Relaxed structures from a DFT study of these cases:
- the etch step (*Si)2(*SiH)GeH + H(g) → (*Si)(*SiH)GeH2 + *Si• (H• breaking the Ge-Si back bond, from the Ge side) on Si0.5Ge0.5(100)-(2×1), with one H on each dimer atom
- the etch step H(g) → H (on its neighbour Si), with the surface's Ge-Si parted (the first reaction of H• near the Ge-Si back bond of (*Si)2(*SiH)GeH) on Si0.5Ge0.5(100)-(2×1), with one H on each dimer atom

They can include metastable forms and reference structures, such as a clean host or a free molecule. Learned potentials proposed many of the starting structures, and made any amorphous part.

A slab (Ge28H25Si28, net moment 1 μB), relaxed in r2SCAN+rVV10 with the first 32 atoms held:
81
Lattice="11.0667 0 0 0 11.0667 0 0 0 22.5" pbc="T T F"
H 3.598 0.842 6.015
H 9.121 0.841 6.005
H 4.704 1.916 6.021
H 10.257 1.954 6.036
H 0.807 3.582 6.037
H 6.372 3.599 6.016
H 1.93 4.685 6.029
H 7.483 4.721 6.046
H 9.133 6.326 6.044
H 3.584 6.371 6
H 4.724 7.489 6.036
H 10.237 7.505 6.044
H 0.831 9.102 6.049
H 6.342 9.119 6.042
H 1.928 10.234 6.016
H 7.467 10.225 6.018
Ge 2.767 0 6.959
Ge 8.3 0 6.959
Si 0 2.767 6.959
Ge 5.533 2.767 6.959
Ge 2.767 5.533 6.959
Si 8.3 5.533 6.959
Si 0 8.3 6.959
Si 5.533 8.3 6.959
Si 1.383 1.383 8.343
Ge 6.917 1.383 8.343
Si 4.15 4.15 8.343
Ge 9.683 4.15 8.343
Si 1.383 6.917 8.343
Si 6.917 6.917 8.343
Ge 4.15 9.683 8.343
Ge 9.683 9.683 8.343
Si 2.724 2.808 9.673
Si 0.046 5.518 9.706
Ge 5.533 5.536 9.728
Si 8.259 8.299 9.689
Si 5.554 11.042 9.712
Ge 0.004 0.031 9.757
Ge 8.326 2.756 9.769
Ge 2.754 8.276 9.755
Ge 4.116 1.374 10.973
Ge 9.651 6.894 11.002
Si 1.37 4.138 11.13
Si 6.93 4.159 11.064
Si 1.374 9.676 11.081
Si 9.721 1.417 11.175
Ge 4.172 6.921 11.245
Ge 6.913 9.663 11.17
Si 2.78 11.034 12.345
Ge 5.512 2.778 12.356
Si 8.295 5.511 12.375
Ge 11.007 8.315 12.414
Si 0.053 2.738 12.543
Ge 8.326 0.064 12.572
Ge 2.706 5.508 12.632
Si 5.568 8.303 12.673
Si 1.506 1.306 13.791
Ge 9.645 4.162 13.837
Si 4.081 9.761 13.845
Si 9.852 9.826 13.845
Ge 6.808 1.437 13.914
Ge 4.199 4.068 13.943
Si 6.972 6.751 13.871
Ge 1.242 6.983 13.981
H 9.079 8.917 14.887
Si 4.991 0.448 15.106
Ge 3.269 2.177 15.137
Si 6.039 5.016 15.112
Ge 2.255 8.889 15.138
Si 0.573 10.668 15.07
Ge 7.77 3.293 15.155
Si 10.58 5.859 15.211
Ge 8.632 7.198 15.507
H 0.177 0.016 16.449
H 5.361 0.042 16.494
H 5.694 5.443 16.5
H 11.051 5.364 16.536
H 2.815 2.508 16.567
H 8.182 2.939 16.593
H 2.655 8.572 16.588
H 8.139 7.401 16.945

A slab (Ge28H25Si28, net moment 1 μB), relaxed in r2SCAN+rVV10 with the first 32 atoms held:
81
Lattice="11.0667 0 0 0 11.0667 0 0 0 25" pbc="T T F"
H 3.598 0.842 6.015
H 9.121 0.841 6.006
H 4.704 1.916 6.021
H 10.257 1.954 6.036
H 0.807 3.582 6.037
H 6.372 3.599 6.017
H 1.93 4.685 6.029
H 7.483 4.721 6.046
H 9.133 6.326 6.044
H 3.584 6.371 6
H 4.724 7.488 6.036
H 10.237 7.505 6.044
H 0.831 9.102 6.049
H 6.342 9.119 6.042
H 1.928 10.234 6.017
H 7.467 10.225 6.018
Ge 2.767 0 6.959
Ge 8.3 0 6.959
Si 0 2.767 6.959
Ge 5.533 2.767 6.959
Ge 2.767 5.533 6.959
Si 8.3 5.533 6.959
Si 0 8.3 6.959
Si 5.533 8.3 6.959
Si 1.383 1.383 8.343
Ge 6.917 1.383 8.343
Si 4.15 4.15 8.343
Ge 9.683 4.15 8.343
Si 1.383 6.917 8.343
Si 6.917 6.917 8.343
Ge 4.15 9.683 8.343
Ge 9.683 9.683 8.343
Si 2.724 2.808 9.673
Si 0.051 5.515 9.7
Ge 5.543 5.53 9.719
Ge 2.733 8.288 9.733
Si 8.259 8.306 9.688
Si 5.555 11.048 9.712
Ge 11.062 0.044 9.769
Ge 8.339 2.727 9.797
Ge 4.128 1.39 10.977
Ge 9.677 6.913 10.982
Si 1.364 4.13 11.132
Si 6.952 4.168 11.064
Si 1.383 9.7 11.074
Ge 4.149 6.921 11.181
Ge 6.909 9.671 11.171
Si 9.713 1.378 11.26
Si 2.771 0.005 12.344
Ge 5.552 2.775 12.362
Si 8.299 5.57 12.357
Ge 11.05 8.31 12.397
Si 0.028 2.78 12.587
Ge 2.753 5.488 12.591
Si 5.497 8.321 12.596
Ge 8.339 11.022 12.69
Si 6.873 6.796 13.727
Si 1.476 1.315 13.804
Si 4.084 9.796 13.825
Ge 6.837 1.449 13.947
Ge 4.232 4.072 13.936
Ge 9.633 4.274 13.868
Ge 1.34 6.978 13.917
Si 9.804 9.573 13.988
Si 0.546 10.629 15.048
Si 4.997 0.468 15.113
Ge 3.262 2.186 15.141
Si 6.055 5.095 15.101
Ge 2.283 8.893 15.114
Ge 7.773 3.353 15.165
Si 10.682 5.965 15.2
Ge 9.399 7.946 15.743
H 7.972 7.735 16.252
H 0.213 11.04 16.444
H 5.338 0.041 16.501
H 0.122 5.393 16.483
H 5.702 5.538 16.482
H 2.826 2.532 16.573
H 8.176 3.02 16.611
H 2.686 8.554 16.558
H 10.182 8.527 16.946

A slab (Ge28H25Si28, net moment 1 μB), relaxed in r2SCAN+rVV10 with the first 32 atoms held:
81
Lattice="11.0667 0 0 0 11.0667 0 0 0 25" pbc="T T F"
H 3.598 0.842 6.015
H 9.121 0.841 6.005
H 4.704 1.916 6.021
H 10.257 1.954 6.036
H 0.807 3.582 6.037
H 6.372 3.599 6.016
H 1.93 4.685 6.029
H 7.483 4.721 6.046
H 9.133 6.326 6.044
H 3.584 6.371 6
H 4.724 7.489 6.036
H 10.237 7.505 6.044
H 0.831 9.102 6.049
H 6.342 9.119 6.042
H 1.928 10.234 6.016
H 7.467 10.225 6.018
Ge 2.767 0 6.959
Ge 8.3 0 6.959
Si 0 2.767 6.959
Ge 5.533 2.767 6.959
Ge 2.767 5.533 6.959
Si 8.3 5.533 6.959
Si 0 8.3 6.959
Si 5.533 8.3 6.959
Si 1.383 1.383 8.343
Ge 6.917 1.383 8.343
Si 4.15 4.15 8.343
Ge 9.683 4.15 8.343
Si 1.383 6.917 8.343
Si 6.917 6.917 8.343
Ge 4.15 9.683 8.343
Ge 9.683 9.683 8.343
Si 2.724 2.808 9.673
Si 0.046 5.518 9.706
Ge 5.533 5.536 9.728
Si 8.259 8.299 9.689
Si 5.553 11.042 9.712
Ge 0.004 0.031 9.757
Ge 8.326 2.756 9.769
Ge 2.754 8.276 9.755
Ge 4.116 1.374 10.973
Ge 9.651 6.894 11.002
Si 1.37 4.138 11.13
Si 6.93 4.159 11.064
Si 1.374 9.676 11.081
Si 9.721 1.417 11.175
Ge 4.172 6.921 11.245
Ge 6.913 9.663 11.17
Si 2.78 11.034 12.345
Ge 5.512 2.778 12.356
Si 8.295 5.511 12.375
Ge 11.008 8.315 12.414
Si 0.053 2.738 12.543
Ge 8.325 0.064 12.572
Ge 2.706 5.508 12.632
Si 5.567 8.303 12.673
Si 1.506 1.306 13.791
Ge 9.645 4.162 13.837
Si 4.081 9.761 13.845
Si 9.852 9.826 13.845
Ge 6.808 1.437 13.914
Ge 4.199 4.068 13.943
Si 6.972 6.751 13.871
Ge 1.243 6.983 13.981
H 9.079 8.916 14.887
Si 4.991 0.448 15.106
Ge 3.269 2.177 15.137
Si 6.039 5.016 15.112
Ge 2.255 8.889 15.138
Si 0.573 10.668 15.07
Ge 7.77 3.293 15.155
Si 10.58 5.859 15.211
Ge 8.632 7.198 15.507
H 0.177 0.016 16.449
H 5.361 0.042 16.494
H 5.694 5.443 16.5
H 11.051 5.364 16.536
H 2.815 2.508 16.567
H 8.182 2.939 16.593
H 2.655 8.572 16.588
H 8.139 7.402 16.945
